Relaxed structures from a DFT study of these cases:
- W on Ga's site with added H near the interface of amorphous SiO2 on amorphous InGaZnO4
- W on Ga's site near the interface of amorphous SiO2 on amorphous InGaZnO4

They can include metastable forms and reference structures, such as a clean host or a free molecule. Learned potentials proposed many of the starting structures, and made any amorphous part.

A periodic cell (Ga19HIn20O150Si35WZn20, charge +2), relaxed in r2SCAN:
246
Lattice="11 0 0 0 11 0 0 0 26.3236" pbc="T T T"
O 6.883 4.56 0.003
Si 9.331 10.113 0.116
O 4.732 10.298 0.106
O 7.637 9.992 0.197
O 6.732 1.913 0.425
O 9.785 0.576 0.484
O 1.561 7.492 0.514
Zn 8.85 2.173 0.598
O 4.644 3.768 0.58
Zn 0.454 5.811 0.57
Ga 6.283 0.176 0.717
O 2.14 2.531 0.732
O 2.072 10.429 0.816
In 5.402 5.827 0.887
O 9.549 6.042 1.001
O 6.64 7.5 1.156
O 10.018 9.061 1.18
Zn 3.011 3.907 1.943
In 8.635 7.603 1.883
Ga 0.927 8.769 1.868
In 1.868 1.031 2.182
O 9.085 3.242 2.192
O 1.076 4.771 2.208
O 6.046 10.832 2.491
Zn 4.589 9.428 2.631
O 4.298 5.466 2.651
O 2.703 8.498 2.832
Ga 10.709 3.656 2.879
O 10.987 7.52 3.09
O 0.726 10.299 3.149
O 6.025 2.901 3.155
O 3.492 10.976 3.323
O 0.523 2.099 3.424
O 3.183 2.589 3.434
Zn 7.876 2.519 3.464
Ga 5.546 4.569 3.738
Zn 3.676 7.039 3.724
O 8.184 8.584 3.677
Zn 7.413 10.329 3.816
O 7.003 5.689 3.925
Zn 0.837 5.955 3.872
In 5.026 1.262 3.953
Ga 2.244 9.871 4.147
O 8.578 0.847 4.213
O 5.131 8.297 4.221
O 10.357 4.579 4.524
In 10.647 0.64 4.659
Zn 6.844 7.484 4.816
In 9.996 8.211 4.784
O 2.429 6.195 4.959
Ga 2.534 2.249 5.126
O 6.186 10.98 5.266
O 1.754 0.604 5.426
O 4.731 4.603 5.396
In 8.382 4.995 5.364
O 7.317 3.158 5.55
O 2.659 9.064 5.72
O 10.595 9.875 5.78
O 4.254 1.936 5.914
O 8.637 7 5.879
Zn 5.043 9.408 5.905
O 0.246 7.059 6.141
In 7.883 1.227 6.311
O 10.069 1.872 6.346
O 1.842 3.58 6.292
Zn 10.83 3.66 6.285
Ga 3.149 5.002 6.266
Ga 1.962 7.555 6.522
Ga 5.606 3.475 6.612
O 6.246 8.05 6.849
O 9.437 4.829 7.329
In 1.979 10.51 7.255
O 3.185 6.453 7.435
O 6.536 4.884 7.51
Ga 10.03 6.688 7.497
O 8.164 10.561 7.515
O 6.108 1.898 7.629
Zn 10.039 9.894 7.629
O 4.275 10.174 7.568
Ga 4.495 0.999 7.65
Ga 7.569 8.851 7.837
O 3.944 3.922 7.869
Zn 5.486 6.598 7.985
O 2.737 1.268 8.246
O 1.673 8.627 8.236
Zn 10.301 1.666 8.349
O 9.271 8.193 8.288
Ga 2.327 3.046 8.375
O 0.322 0.014 8.507
O 8.435 2.303 8.507
Ga 7.964 4.111 8.451
O 0.506 3.245 8.762
O 0.406 6.189 8.802
Ga 6.764 1.674 9.412
O 7.148 6.628 9.444
In 2.418 6.992 9.441
O 4.543 7.565 9.502
O 6.891 9.113 9.62
O 5.028 0.761 9.691
Zn 4.721 4.111 9.737
Ga 10.826 4.706 9.66
H 6.951 7.612 9.67
In 4.756 9.608 9.674
O 6.584 3.577 9.993
O 8.921 4.821 9.99
Zn 0.891 9.603 9.978
O 3.055 3.071 10.213
O 3.595 5.581 10.659
O 2.858 10.086 10.695
O 7.553 0.824 10.841
In 3.085 1.12 10.843
O 10.28 10.358 10.871
In 8.277 9.889 10.959
W 7.676 5.782 11.119
O 1.425 7.978 11.143
O 0.569 4.974 11.345
Ga 5.034 6.613 11.438
O 9.733 2.517 11.504
Zn 2.439 4.281 11.572
O 8.48 7.168 11.795
Ga 10.59 0.902 11.874
O 1.274 1.613 11.964
In 7.743 2.554 11.996
O 4.797 8.449 12.068
O 5.734 2.535 12.514
O 7.462 4.681 12.548
In 0.404 6.821 12.535
Zn 10.688 3.798 12.632
In 2.776 8.991 12.704
O 3.602 0.996 12.928
O 7.625 9.478 12.902
O 4.562 5.609 13.224
O 9.902 0.049 13.434
Si 5.047 1.424 13.541
O 2.385 4.169 13.507
O 2.261 6.884 13.522
Ga 5.769 9.142 13.55
O 10.198 5.496 13.632
O 10.4 8.376 13.576
O 5.948 0.086 13.664
Zn 8.526 7.943 13.739
O 1.363 10.149 13.727
In 1.948 1.947 13.998
Si 3.111 5.58 14.006
Zn 7.896 0.137 14.054
O 8.212 2.087 14.103
O 10.887 2.648 14.148
In 5.74 4.071 14.121
Si 10.832 9.865 14.109
O 6.651 7.72 14.474
O 4.089 9.195 14.514
O 4.84 2.345 14.836
Si 9.519 2.528 15.014
Si 9.798 5.438 15.216
O 8.689 6.636 15.444
O 9.147 4.008 15.562
O 6.48 5.193 15.56
O 3.424 5.579 15.583
Si 7.025 6.665 15.674
O 10.339 9.938 15.673
O 2.062 1.94 15.976
O 0.101 5.675 16.116
Si 4.071 9.635 16.097
O 9.791 1.496 16.216
O 5.405 10.535 16.273
O 7.907 10.779 16.366
O 2.759 10.459 16.515
Si 9.532 10.959 16.644
O 4.421 3.705 17.095
Si 3.578 5.062 17.12
O 6.664 7.29 17.103
O 4.258 8.384 17.083
Si 6.523 0.15 17.236
Si 2.462 0.941 17.154
O 6.31 1.745 17.389
O 2.075 4.879 17.697
Si 0.577 5.493 17.656
Si 5.268 7.444 17.927
O 3.782 1.373 18.009
Si 4.963 2.476 17.977
O 4.44 6.068 18.052
O 1.256 0.851 18.221
O 9.901 10.719 18.178
O 0.58 6.99 18.271
O 10.545 4.546 18.468
O 6.537 10.474 18.699
Si 10.898 0.682 19.054
O 10.072 2.059 19.245
O 5.759 8.053 19.347
O 5.359 3.038 19.445
O 2.613 8.109 19.581
Si 10.325 3.567 19.747
Si 1.17 7.38 19.717
Si 5.898 9.588 19.901
O 4.365 9.963 20.284
O 3.128 3.989 20.419
O 0.224 0.025 20.478
O 0.18 8.393 20.494
O 1.362 6.02 20.555
O 0.654 3.512 20.651
Si 4.706 3.832 20.684
O 9.104 4.096 20.689
Si 3.346 8.837 20.84
O 5.27 5.346 20.866
Si 1.781 4.56 21.079
Si 0.614 9.72 21.335
O 6.742 9.779 21.252
O 4.061 7.668 21.726
O 2.197 9.609 21.674
O 4.948 3.007 22.049
Si 5.019 6.407 22.064
Si 8.821 3.969 22.28
O 6.482 6.964 22.424
O 7.532 3.047 22.546
O 1.927 4.694 22.678
O 10.857 9.791 22.739
Si 6.773 10.376 22.78
O 6.084 0.835 22.872
O 8.901 8.048 22.867
Si 6.107 2.432 23.009
O 10.161 3.427 23.002
O 8.549 5.417 23.023
O 8.355 10.618 23.089
Si 7.855 6.886 23.227
O 4.371 5.571 23.325
Si 9.449 9.484 23.42
O 6.104 9.383 23.846
Si 2.921 5.061 23.884
O 5.77 2.881 24.535
Si 10.57 3.439 24.573
O 2.354 6.351 24.708
O 0.737 2.35 24.82
O 2.968 3.708 24.798
O 7.573 6.922 24.839
O 9.704 9.457 25.008
O 2.827 9.098 25.072
O 2.993 0.932 25.154
O 10.906 4.928 25.178
O 9.132 3.173 25.323
Si 2.243 2.381 25.431
In 8.712 5.272 25.63
In 6.2 8.464 25.632
Si 2.75 7.58 25.688
Si 3.138 10.477 25.905
Si 5.95 3.223 26.101
O 4.309 7.297 26.163

A periodic cell (Ga19HIn20O150Si35WZn20, charge +3, net moment 1 μB), relaxed in r2SCAN:
246
Lattice="11 0 0 0 11 0 0 0 26.3236" pbc="T T T"
Si 9.362 10.067 0.143
O 6.759 1.881 0.349
O 7.698 10.065 0.269
O 4.679 10.274 0.258
Zn 8.802 2.094 0.406
O 9.952 0.542 0.54
Zn 0.55 5.76 0.483
O 1.68 7.408 0.524
O 4.657 3.655 0.629
Ga 6.258 0.166 0.749
O 1.994 2.399 0.687
O 1.931 10.298 0.719
In 5.477 5.785 0.974
O 9.65 5.969 1.007
O 6.781 7.437 1.113
O 10.089 9.019 1.145
In 0.856 0.842 1.603
O 9.166 3.217 1.947
Zn 2.981 3.666 1.927
In 8.748 7.543 1.904
Ga 1.024 8.682 1.866
O 1.161 4.744 2.13
O 6.122 10.969 2.542
Zn 4.581 9.604 2.641
Ga 10.743 3.69 2.739
O 4.329 5.539 2.672
O 2.72 8.621 2.825
O 0.003 7.492 3.053
O 0.626 10.291 3.123
O 0.471 2.073 3.247
Zn 7.993 2.463 3.194
O 3.559 0.131 3.354
O 6.227 2.97 3.477
O 8.238 8.668 3.599
O 3.481 3.003 3.674
Zn 3.72 7.153 3.669
Ga 5.438 4.589 3.834
O 6.969 5.718 3.816
Zn 0.918 5.945 3.786
Zn 7.453 10.391 3.861
In 5.066 1.349 4.031
Ga 2.241 10.114 4.069
O 8.582 0.973 4.249
O 5.17 8.414 4.192
O 10.398 4.568 4.388
In 10.653 0.754 4.719
Zn 6.855 7.536 4.701
In 10.031 8.293 4.735
O 2.459 6.292 4.906
Ga 2.624 2.342 5.142
In 8.462 5.085 5.123
O 6.253 0.059 5.337
O 1.735 0.746 5.404
O 4.849 4.837 5.579
O 2.62 9.212 5.639
O 8.597 7.075 5.76
O 10.54 9.957 5.781
Zn 5.032 9.486 5.891
O 4.299 2.029 6.024
O 0.252 7.103 6.079
O 7.418 3.492 6.153
Zn 10.87 3.707 6.224
Ga 3.122 5.093 6.228
O 1.849 3.673 6.269
In 7.829 1.299 6.382
O 10.025 1.96 6.384
Ga 1.966 7.675 6.415
Ga 5.54 3.642 6.851
O 6.179 8.064 6.853
O 9.523 4.925 7.162
In 1.968 10.593 7.236
O 3.188 6.571 7.381
Ga 10.101 6.721 7.468
Zn 9.99 9.912 7.63
O 4.255 10.245 7.556
O 8.101 10.572 7.609
Ga 4.511 1.065 7.725
O 6.093 2.022 7.789
Ga 7.556 8.819 7.758
O 3.886 4.045 7.932
Zn 5.219 6.705 7.89
Ga 8.053 4.105 8.026
O 6.356 4.99 8.089
O 1.587 8.669 8.13
O 2.724 1.333 8.285
O 9.219 8.142 8.27
Zn 10.289 1.71 8.387
Ga 2.348 3.119 8.445
O 0.279 0.053 8.463
O 8.445 2.38 8.625
O 0.525 3.252 8.788
O 0.417 6.193 8.795
In 2.31 7.07 9.378
O 4.441 7.702 9.489
Ga 6.78 1.832 9.571
O 5.007 0.803 9.729
Ga 10.912 4.706 9.698
O 6.907 9.012 9.655
In 4.651 9.732 9.696
Zn 4.83 4.235 9.77
O 8.985 4.886 9.789
Zn 0.816 9.652 9.918
H 6.75 8.112 10.013
O 3.091 3.129 10.282
O 6.549 3.527 10.47
O 2.671 10.144 10.515
O 3.532 5.655 10.591
In 3.004 1.158 10.779
O 6.438 6.463 10.783
O 10.288 10.444 10.882
O 7.429 0.834 10.993
In 8.302 9.98 10.994
O 1.382 8.023 11.13
W 7.94 5.558 11.159
O 0.637 4.907 11.395
Ga 4.674 6.929 11.358
O 9.637 2.487 11.644
Zn 2.543 4.331 11.676
O 8.993 6.883 11.713
O 4.758 8.75 11.933
Ga 10.568 0.932 11.967
O 1.316 1.557 12.143
In 7.592 2.502 12.282
In 0.35 6.827 12.494
O 3.747 0.374 12.611
O 7.842 4.623 12.63
In 2.728 9.23 12.635
Zn 10.736 3.697 12.697
O 7.602 9.351 12.838
O 5.601 2.445 13.014
O 4.616 6.3 13.118
Si 4.859 1.071 13.549
Ga 5.727 9.06 13.547
O 9.856 10.959 13.478
O 2.941 4.417 13.581
O 2.149 7.106 13.588
O 10.385 5.374 13.687
Zn 8.508 7.829 13.657
O 10.396 8.334 13.656
O 1.313 10.22 13.902
O 5.982 10.958 13.875
Si 3.273 6.017 13.965
Zn 7.913 0.009 14.138
In 1.807 1.406 14.239
O 10.906 2.506 14.219
Si 10.767 9.808 14.213
O 8.225 1.946 14.255
O 6.607 7.658 14.423
O 4.049 9.152 14.543
In 4.833 3.725 14.593
O 3.959 1.765 14.733
Si 9.543 2.428 15.11
O 6.338 4.955 15.081
Si 9.795 5.354 15.194
O 8.552 6.424 15.229
Si 6.882 6.4 15.439
O 9.214 3.922 15.627
O 3.605 5.829 15.573
O 10.281 9.878 15.767
Si 4.059 9.526 16.141
O 1.661 1.697 16.22
O 10.981 5.794 16.171
O 9.785 1.429 16.347
O 5.379 10.417 16.395
O 7.878 10.743 16.454
O 2.766 10.348 16.624
O 4.347 3.71 16.838
Si 9.5 10.901 16.759
O 6.58 6.889 16.947
Si 3.557 5.166 17.072
O 4.272 8.229 17.063
O 6.181 1.75 17.246
Si 6.487 0.143 17.272
Si 2.357 0.779 17.316
O 2.052 4.927 17.557
Si 0.529 5.507 17.651
Si 4.872 2.501 17.878
Si 5.327 7.315 17.879
O 3.685 1.438 18.009
O 4.438 5.973 18.149
O 9.878 10.615 18.282
O 10.59 4.463 18.439
O 0.534 6.955 18.356
O 1.335 0.525 18.534
O 6.542 10.604 18.789
Si 10.871 0.552 19.191
O 10.123 1.981 19.224
O 5.936 8.05 19.192
O 5.291 3.191 19.267
O 2.598 7.998 19.622
Si 10.371 3.489 19.714
Si 1.132 7.33 19.796
Si 5.937 9.549 19.87
O 4.378 9.851 20.19
O 3.149 4.088 20.424
O 0.702 3.437 20.62
Si 4.729 3.881 20.619
O 9.123 4.021 20.615
O 0.181 8.38 20.561
O 1.268 5.98 20.66
O 0.053 10.989 20.68
Si 3.354 8.78 20.828
O 5.364 5.356 20.862
Si 1.766 4.523 21.112
O 6.711 9.682 21.272
Si 0.631 9.683 21.424
O 2.237 9.615 21.647
O 4.095 7.638 21.731
O 5.007 2.952 21.91
Si 5.049 6.377 22.082
Si 8.841 3.939 22.204
O 7.555 3.031 22.523
O 6.476 6.96 22.525
O 1.917 4.582 22.716
O 6.128 0.808 22.823
O 8.922 8.034 22.846
Si 6.828 10.352 22.764
Si 6.124 2.408 22.945
O 10.196 3.403 22.907
O 8.591 5.401 22.897
O 10.966 9.677 22.878
O 8.429 10.603 22.981
Si 7.915 6.841 23.208
O 4.372 5.478 23.281
Si 9.478 9.457 23.407
Si 2.941 4.979 23.886
O 6.215 9.434 23.933
O 5.739 2.852 24.473
Si 10.597 3.398 24.472
O 0.742 2.277 24.724
O 2.41 6.277 24.717
O 2.992 3.632 24.818
O 7.706 6.855 24.831
O 9.645 9.483 25.007
O 10.925 4.861 25.133
O 2.935 9.019 25.072
O 2.988 0.85 25.155
O 9.141 3.113 25.193
Si 2.231 2.303 25.39
In 6.316 8.372 25.627
In 8.748 5.197 25.675
Si 2.859 7.5 25.688
Si 3.131 10.405 25.927
Si 5.921 3.186 26.047
O 4.425 7.208 26.125
O 6.861 4.519 26.268

A periodic cell (Ga19HIn20O150Si35WZn20, charge +1, net moment 1 μB), relaxed in r2SCAN:
246
Lattice="11 0 0 0 11 0 0 0 26.3236" pbc="T T T"
O 6.87 4.57 0.021
Si 9.315 10.107 0.104
O 4.73 10.314 0.072
O 7.621 9.994 0.17
O 6.711 1.92 0.414
O 9.761 0.575 0.464
O 1.536 7.497 0.513
Zn 8.837 2.176 0.591
O 4.624 3.781 0.57
Zn 0.436 5.806 0.576
Ga 6.273 0.18 0.711
O 2.132 2.531 0.713
O 2.076 10.441 0.802
In 5.391 5.833 0.92
O 9.532 6.05 0.99
O 6.623 7.511 1.16
O 9.995 9.057 1.172
Zn 3 3.9 1.949
In 8.618 7.6 1.892
Ga 0.909 8.748 1.883
In 1.875 1.026 2.173
O 9.068 3.252 2.179
O 1.066 4.764 2.199
O 6.049 10.82 2.48
O 4.302 5.44 2.682
Zn 4.605 9.408 2.652
O 2.704 8.479 2.824
Ga 10.701 3.64 2.872
O 10.971 7.499 3.089
O 0.72 10.273 3.133
O 6.018 2.884 3.17
O 3.497 10.958 3.303
O 0.482 2.058 3.367
Zn 7.868 2.508 3.449
O 3.154 2.569 3.421
Zn 3.667 7.026 3.736
O 8.176 8.583 3.676
Ga 5.561 4.551 3.776
Zn 7.407 10.323 3.831
O 7.024 5.665 3.911
Zn 0.819 5.934 3.894
In 5.02 1.244 3.971
Ga 2.242 9.866 4.134
O 8.56 0.858 4.222
O 5.138 8.265 4.223
O 10.37 4.551 4.519
In 10.637 0.625 4.651
Zn 6.847 7.45 4.832
In 9.982 8.197 4.79
O 2.428 6.166 4.96
Ga 2.528 2.227 5.131
O 6.174 10.95 5.257
O 1.743 0.573 5.387
O 4.778 4.615 5.449
In 8.415 4.972 5.366
O 7.296 3.194 5.604
O 2.651 9.037 5.694
O 10.575 9.862 5.777
O 4.233 1.909 5.891
O 8.618 6.983 5.853
Zn 5.051 9.381 5.911
O 0.235 7.03 6.127
In 7.903 1.24 6.337
O 10.089 1.857 6.325
O 1.838 3.572 6.255
Zn 10.835 3.655 6.343
Ga 3.151 4.961 6.268
Ga 1.957 7.533 6.504
Ga 5.647 3.518 6.708
O 6.208 7.979 6.866
In 1.967 10.485 7.232
O 9.419 4.807 7.326
O 3.216 6.439 7.414
Ga 10.033 6.639 7.505
O 8.12 10.501 7.486
Ga 4.485 0.972 7.615
O 6.109 1.848 7.59
Zn 9.992 9.853 7.632
O 4.266 10.143 7.552
O 6.489 4.932 7.73
O 3.946 3.893 7.874
Ga 7.51 8.787 7.891
Zn 5.31 6.613 7.984
O 2.731 1.241 8.194
O 1.655 8.596 8.192
Zn 10.323 1.646 8.35
O 9.228 8.124 8.283
Ga 2.356 3.007 8.428
O 8.46 2.262 8.455
O 0.305 10.974 8.471
Ga 7.928 4.084 8.637
O 0.53 3.229 8.742
O 0.436 6.123 8.756
Ga 6.813 1.49 9.356
In 2.344 6.951 9.412
O 4.446 7.588 9.519
O 6.865 9.057 9.612
O 5.034 0.718 9.668
Ga 10.791 4.672 9.66
In 4.791 9.607 9.688
Zn 4.82 4.052 9.766
O 6.606 3.301 9.962
O 8.956 4.876 9.997
Zn 0.949 9.617 9.975
O 3.11 3.018 10.225
O 3.572 5.526 10.575
O 6.459 6.108 10.672
O 2.892 10.096 10.734
O 7.645 0.674 10.788
In 3.17 1.108 10.948
In 8.37 9.682 10.882
O 10.343 10.309 10.864
O 1.472 7.988 11.101
O 0.582 4.957 11.33
Ga 4.827 6.723 11.346
O 9.771 2.471 11.435
O 9.28 7.295 11.382
Zn 2.422 4.253 11.535
W 8.069 5.943 11.572
Ga 10.611 0.865 11.837
In 7.737 2.514 11.829
O 1.299 1.582 11.973
O 4.805 8.457 12.1
O 5.732 2.516 12.429
In 0.297 6.892 12.418
Zn 10.632 3.795 12.584
O 7.678 4.491 12.668
In 2.76 8.966 12.732
O 7.622 9.416 12.817
H 7.366 6.837 12.899
O 3.628 1.06 13.038
O 4.598 5.67 13.1
O 9.941 0.031 13.415
O 2.238 6.854 13.425
O 2.468 4.149 13.468
O 5.975 0.098 13.634
Si 5.117 1.479 13.563
O 10.109 5.526 13.565
Ga 5.778 9.18 13.586
Zn 8.505 7.929 13.727
O 10.402 8.359 13.689
Zn 7.943 0.118 13.841
O 1.374 10.129 13.763
Si 3.149 5.593 13.924
In 1.921 1.992 13.991
O 8.227 2.038 14.012
In 5.913 4.143 13.998
O 10.873 2.705 14.143
Si 10.841 9.859 14.15
O 4.067 9.234 14.52
O 5.073 2.442 14.839
O 6.685 8.08 14.808
Si 9.472 2.532 14.959
Si 9.728 5.441 15.162
O 9.046 4.016 15.483
O 6.341 5.409 15.457
O 3.436 5.615 15.511
O 8.664 6.654 15.47
O 10.341 9.997 15.703
Si 7.017 6.796 15.757
O 2.125 1.943 15.958
O 0.049 5.631 16.058
Si 4.082 9.674 16.102
O 9.751 1.541 16.199
O 5.359 10.652 16.257
O 7.888 10.79 16.433
Si 9.499 0.007 16.649
O 2.754 10.448 16.584
Si 3.573 5.093 17.048
O 4.429 3.743 17.078
O 4.361 8.425 17.069
Si 6.503 0.187 17.242
Si 2.475 0.96 17.161
O 6.723 7.202 17.285
O 6.324 1.784 17.435
O 2.059 4.879 17.604
Si 0.563 5.492 17.587
O 3.784 1.415 18.022
Si 4.964 2.519 17.968
O 4.369 6.106 18.034
Si 5.271 7.442 17.971
O 1.253 0.926 18.217
O 0.591 6.994 18.205
O 9.903 10.769 18.179
O 10.54 4.573 18.45
O 6.456 10.478 18.697
Si 10.897 0.729 19.044
O 10.056 2.095 19.254
O 5.346 3.087 19.442
O 5.683 8.065 19.414
O 2.595 8.139 19.556
Si 10.309 3.607 19.734
Si 1.151 7.404 19.657
Si 5.843 9.615 19.917
O 4.318 9.997 20.33
O 3.103 4.019 20.418
O 0.146 8.422 20.417
O 0.232 0.061 20.464
O 1.339 6.058 20.522
O 0.628 3.556 20.653
Si 4.681 3.862 20.678
O 9.085 4.138 20.678
Si 3.305 8.846 20.842
O 5.243 5.375 20.865
Si 1.757 4.605 21.066
Si 0.572 9.729 21.296
O 6.709 9.816 21.257
O 4.007 7.675 21.736
O 2.142 9.59 21.679
O 4.926 3.032 22.043
Si 4.984 6.428 22.065
Si 8.797 3.987 22.265
O 6.446 6.989 22.425
O 7.513 3.053 22.52
O 1.901 4.749 22.665
O 10.796 9.797 22.689
Si 6.732 10.393 22.789
O 6.05 0.857 22.889
O 8.863 8.055 22.863
Si 6.085 2.455 23.002
O 10.135 3.445 22.992
O 8.508 5.426 23.021
O 8.312 10.627 23.114
Si 7.817 6.896 23.227
O 4.352 5.585 23.328
Si 9.413 9.49 23.412
O 6.059 9.391 23.843
Si 2.899 5.075 23.879
O 5.766 2.921 24.527
Si 10.546 3.448 24.563
O 2.339 6.353 24.722
O 0.713 2.358 24.807
O 2.945 3.707 24.768
O 7.541 6.929 24.839
O 9.704 9.457 24.995
O 2.972 0.935 25.125
O 2.818 9.097 25.068
O 10.884 4.935 25.172
O 9.109 3.179 25.313
Si 2.223 2.383 25.414
In 8.69 5.28 25.627
In 6.167 8.473 25.635
Si 2.734 7.585 25.698
Si 3.132 10.486 25.889
Si 5.935 3.238 26.1
O 4.289 7.298 26.183

A periodic cell (Ga19HIn20O150Si35WZn20, net moment 2 μB), relaxed in r2SCAN:
246
Lattice="11 0 0 0 11 0 0 0 26.3236" pbc="T T T"
O 6.864 4.578 0.018
O 4.735 10.332 0.041
Si 9.309 10.101 0.099
O 7.616 10.006 0.155
O 9.765 0.574 0.425
O 6.713 1.927 0.399
O 1.53 7.507 0.503
Zn 8.84 2.172 0.59
O 4.617 3.781 0.559
Zn 0.445 5.806 0.576
Ga 6.269 0.189 0.708
O 2.124 2.541 0.702
O 2.085 10.463 0.789
In 5.388 5.84 0.935
O 9.546 6.048 0.997
O 6.641 7.505 1.151
O 9.982 9.058 1.174
In 8.63 7.584 1.929
Ga 0.893 8.74 1.898
Zn 2.99 3.909 1.951
In 1.873 1.033 2.171
O 9.059 3.26 2.164
O 1.063 4.77 2.195
O 6.044 10.824 2.471
O 4.286 5.44 2.68
Zn 4.6 9.409 2.658
O 2.675 8.48 2.823
Ga 10.692 3.647 2.865
O 10.94 7.498 3.094
O 0.709 10.279 3.124
O 6.01 2.897 3.156
O 3.494 10.957 3.297
O 0.466 2.06 3.351
Zn 7.861 2.519 3.447
O 3.143 2.567 3.411
Zn 3.65 7.029 3.733
O 8.167 8.586 3.696
Ga 5.558 4.562 3.776
Zn 7.397 10.328 3.832
O 7.022 5.68 3.902
Zn 0.803 5.937 3.902
In 5.015 1.253 3.963
Ga 2.231 9.875 4.133
O 8.553 0.863 4.212
O 5.122 8.265 4.212
O 10.364 4.555 4.513
In 10.628 0.63 4.647
Zn 6.832 7.455 4.84
In 9.973 8.207 4.813
O 2.415 6.171 4.96
Ga 2.52 2.236 5.126
O 6.161 10.955 5.252
O 1.738 0.579 5.374
O 4.773 4.627 5.448
In 8.409 4.979 5.365
O 7.285 3.199 5.598
O 2.647 9.043 5.693
O 10.597 9.87 5.792
O 4.226 1.92 5.883
O 8.612 6.987 5.88
Zn 5.033 9.385 5.899
O 0.228 7.03 6.139
In 7.892 1.242 6.33
O 10.08 1.861 6.323
O 1.829 3.576 6.253
Zn 10.826 3.659 6.341
Ga 3.141 4.965 6.266
Ga 1.951 7.539 6.507
Ga 5.642 3.524 6.706
O 6.191 7.979 6.85
In 1.945 10.492 7.225
O 9.412 4.806 7.338
O 3.209 6.442 7.415
Ga 10.019 6.644 7.515
O 4.257 10.149 7.546
O 8.111 10.501 7.478
Ga 4.475 0.978 7.601
O 6.101 1.85 7.587
Zn 9.981 9.861 7.639
O 6.482 4.931 7.739
O 3.94 3.895 7.873
Ga 7.5 8.782 7.874
Zn 5.299 6.613 7.972
O 2.723 1.244 8.189
O 1.658 8.601 8.2
Zn 10.316 1.65 8.346
O 9.218 8.133 8.303
Ga 2.349 3.009 8.43
O 8.453 2.26 8.46
O 0.296 10.979 8.483
Ga 7.928 4.085 8.634
O 0.524 3.228 8.749
O 0.419 6.133 8.774
Ga 6.806 1.485 9.351
In 2.341 6.943 9.414
O 4.444 7.583 9.522
O 6.848 9.055 9.595
O 5.03 0.722 9.67
Ga 10.79 4.671 9.664
In 4.779 9.61 9.661
Zn 4.817 4.054 9.754
O 6.604 3.298 9.967
O 8.953 4.858 10.015
Zn 0.956 9.611 9.969
O 3.108 3.015 10.227
O 3.579 5.522 10.585
O 6.474 6.114 10.687
O 2.895 10.093 10.744
O 7.645 0.67 10.789
In 8.372 9.672 10.839
O 10.35 10.287 10.877
In 3.182 1.106 10.95
O 1.48 7.983 11.112
O 0.585 4.948 11.338
Ga 4.833 6.727 11.334
O 9.777 2.457 11.444
O 9.296 7.283 11.393
Zn 2.428 4.25 11.539
W 8.082 5.935 11.582
Ga 10.621 0.851 11.829
In 7.739 2.523 11.806
O 1.306 1.574 11.984
O 4.808 8.446 12.115
O 5.741 2.509 12.439
In 0.305 6.882 12.421
Zn 10.644 3.778 12.586
O 7.683 4.483 12.681
In 2.764 8.962 12.726
O 7.624 9.409 12.789
H 7.38 6.826 12.914
O 3.638 1.056 13.052
O 4.604 5.663 13.112
O 9.96 0.028 13.422
O 2.24 6.846 13.439
O 2.475 4.141 13.478
O 5.986 0.092 13.647
Si 5.128 1.475 13.573
O 10.115 5.514 13.569
Ga 5.788 9.175 13.582
Zn 8.512 7.931 13.707
O 10.408 8.351 13.7
Zn 7.96 0.122 13.761
O 1.386 10.117 13.787
Si 3.156 5.587 13.928
In 1.927 1.985 13.993
O 8.236 2.031 14.01
In 5.92 4.142 13.996
O 10.881 2.703 14.159
Si 10.85 9.85 14.158
O 4.078 9.231 14.529
O 6.707 8.088 14.813
O 5.089 2.438 14.85
Si 9.475 2.521 14.961
Si 9.732 5.429 15.162
O 9.048 4.005 15.492
O 6.345 5.415 15.459
O 3.438 5.614 15.519
O 8.677 6.646 15.48
O 10.345 9.988 15.711
Si 7.032 6.797 15.755
O 2.134 1.938 15.965
O 0.058 5.616 16.056
Si 4.092 9.671 16.104
O 9.749 1.532 16.206
O 5.363 10.655 16.271
O 7.895 10.773 16.471
O 2.764 10.442 16.596
Si 9.503 10.997 16.655
O 4.434 3.742 17.084
Si 3.583 5.094 17.052
O 4.371 8.425 17.078
Si 2.487 0.955 17.164
Si 6.509 0.186 17.253
O 6.735 7.203 17.285
O 6.336 1.785 17.443
O 2.07 4.887 17.617
Si 0.569 5.487 17.584
O 3.795 1.412 18.027
Si 4.973 2.518 17.969
O 4.384 6.104 18.039
Si 5.285 7.44 17.972
O 1.272 0.924 18.23
O 0.58 6.992 18.199
O 9.925 10.758 18.183
O 10.551 4.563 18.447
O 6.448 10.488 18.713
Si 10.912 0.721 19.046
O 10.068 2.086 19.253
O 5.35 3.085 19.444
O 5.694 8.062 19.418
O 2.586 8.134 19.551
Si 10.32 3.599 19.731
Si 1.141 7.402 19.65
Si 5.842 9.612 19.924
O 4.313 9.985 20.334
O 3.11 4.037 20.418
O 0.14 8.423 20.412
O 0.242 0.06 20.471
O 1.323 6.056 20.516
O 0.639 3.55 20.651
Si 4.687 3.86 20.68
O 9.089 4.126 20.664
Si 3.301 8.832 20.839
O 5.265 5.365 20.87
Si 1.759 4.61 21.065
Si 0.572 9.723 21.299
O 6.706 9.818 21.262
O 4 7.655 21.723
O 2.14 9.572 21.681
O 4.919 3.018 22.039
Si 4.99 6.422 22.066
Si 8.793 3.985 22.252
O 6.442 7 22.424
O 7.508 3.049 22.5
O 1.9 4.763 22.66
O 10.798 9.791 22.691
O 8.862 8.055 22.845
Si 6.735 10.391 22.796
O 6.053 0.855 22.899
Si 6.084 2.455 23.002
O 10.129 3.445 22.983
O 8.503 5.429 22.981
O 8.318 10.627 23.11
Si 7.82 6.894 23.219
O 4.354 5.578 23.323
Si 9.411 9.483 23.412
O 6.068 9.382 23.842
Si 2.897 5.085 23.879
O 5.77 2.936 24.518
Si 10.541 3.457 24.556
O 2.344 6.371 24.71
O 0.712 2.367 24.79
O 2.94 3.716 24.76
O 7.553 6.923 24.828
O 9.696 9.435 24.992
O 2.97 0.948 25.104
O 2.817 9.108 25.06
O 10.883 4.944 25.158
O 9.107 3.185 25.308
Si 2.218 2.39 25.408
In 8.689 5.283 25.649
In 6.176 8.475 25.644
Si 2.734 7.599 25.698
Si 3.135 10.501 25.878
Si 5.932 3.246 26.098
O 4.287 7.308 26.182
